Relaxed surfaces of ZrPtSi (Pnma)

Miller indices refer to the conventional cell with roughly a = 6.6 Å, b = 3.9 Å, c = 7.5 Å. A slab's termination, or an adsorbate's site, needn't be the most stable one. Unless it was free, the lattice is the bulk crystal's, which may come from another functional.

A (210) slab (12 Pt, 12 Si and 12 Zr atoms), relaxed in RPBE:
36
Lattice="7.6485 0 0 0 10.3445 0 0 0 21.5126" pbc="T T F"
Si 0.961 0.461 7.535
Si 2.863 5.633 7.535
Zr 2.382 2.945 7.778
Zr 1.442 8.117 7.778
Pt 3.305 0.004 8.272
Pt 0.519 5.176 8.272
Pt 7.215 2.325 8.429
Pt 4.257 7.498 8.429
Si 4.804 1.928 8.466
Si 6.669 7.1 8.466
Zr 5.232 4.656 8.708
Zr 6.24 9.828 8.708
Si 0.921 3.478 10.115
Si 2.903 8.651 10.115
Zr 1.415 0.707 10.373
Pt 3.367 2.857 10.438
Zr 2.409 5.879 10.373
Pt 0.457 8.029 10.438
Pt 4.281 0.156 11.074
Zr 6.234 2.305 11.14
Pt 7.191 5.328 11.074
Zr 5.239 7.478 11.14
Si 4.745 4.706 11.398
Si 6.727 9.879 11.398
Zr 1.408 3.529 12.805
Zr 2.416 8.701 12.805
Si 2.845 1.085 13.047
Si 0.979 6.257 13.047
Pt 0.433 0.687 13.083
Pt 3.391 5.86 13.083
Pt 4.343 3.008 13.24
Pt 7.13 8.181 13.24
Zr 5.266 0.068 13.734
Zr 6.207 5.24 13.734
Si 6.687 2.551 13.978
Si 4.786 7.724 13.978

A (210) slab with O added as an adsorbate (1 O, 12 Pt, 12 Si and 12 Zr atoms), relaxed in RPBE with the first 18 atoms held:
37
Lattice="7.6485 0 0 0 10.3445 0 0 0 21.5126" pbc="T T F"
Si 0.961 0.461 6.285
Si 2.863 5.633 6.285
Zr 2.382 2.945 6.528
Zr 1.442 8.117 6.528
Pt 3.305 0.004 7.022
Pt 0.519 5.176 7.022
Si 4.804 1.928 7.216
Pt 7.215 2.325 7.179
Si 6.669 7.1 7.216
Pt 4.257 7.498 7.179
Zr 5.232 4.656 7.458
Zr 6.24 9.828 7.458
Si 0.921 3.478 8.865
Si 2.903 8.651 8.865
Zr 1.415 0.707 9.123
Zr 2.409 5.879 9.123
Pt 3.367 2.857 9.188
Pt 0.457 8.029 9.188
Pt 4.308 0.104 9.831
Pt 7.195 5.333 9.815
Zr 6.236 2.314 9.89
Zr 5.248 7.478 9.864
Si 4.757 4.72 10.142
Si 6.738 9.894 10.153
Si 2.833 1.245 11.588
Zr 1.403 3.615 11.565
Zr 2.428 8.818 11.654
Pt 0.423 0.731 11.846
Pt 3.408 5.889 11.834
Si 0.992 6.358 11.769
Pt 4.371 3.086 12.019
Pt 7.079 8.249 12.01
Zr 5.216 0.189 12.494
Zr 6.257 5.233 12.493
Si 6.707 2.592 12.769
Si 4.878 7.573 12.773
O 3.964 8.965 13.269

A (210) slab with O added as an adsorbate (1 O, 12 Pt, 12 Si and 12 Zr atoms), relaxed in RPBE with the first 18 atoms held:
37
Lattice="7.6485 0 0 0 10.3445 0 0 0 21.5126" pbc="T T F"
Si 0.961 0.461 6.285
Si 2.863 5.633 6.285
Zr 2.382 2.945 6.528
Zr 1.442 8.117 6.528
Pt 3.305 0.004 7.022
Pt 0.519 5.176 7.022
Si 4.804 1.928 7.216
Pt 7.215 2.325 7.179
Si 6.669 7.1 7.216
Pt 4.257 7.498 7.179
Zr 5.232 4.656 7.458
Zr 6.24 9.828 7.458
Si 0.921 3.478 8.865
Si 2.903 8.651 8.865
Zr 1.415 0.707 9.123
Zr 2.409 5.879 9.123
Pt 3.367 2.857 9.188
Pt 0.457 8.029 9.188
Pt 7.201 5.318 9.813
Pt 4.283 0.13 9.864
Zr 6.227 2.311 9.887
Zr 5.26 7.458 9.925
Si 6.715 9.899 10.142
Si 4.782 4.717 10.166
Zr 2.375 8.726 11.549
Zr 1.375 3.543 11.559
Pt 3.303 5.917 11.736
Pt 0.431 0.71 11.828
Si 2.838 1.113 11.807
Si 0.885 6.288 11.772
Pt 4.33 3.044 11.972
Pt 7.101 8.265 11.969
Zr 5.271 0.155 12.52
Zr 6.117 5.316 12.636
Si 6.668 2.562 12.741
Si 4.828 7.76 12.881
O 5.205 6.511 13.988
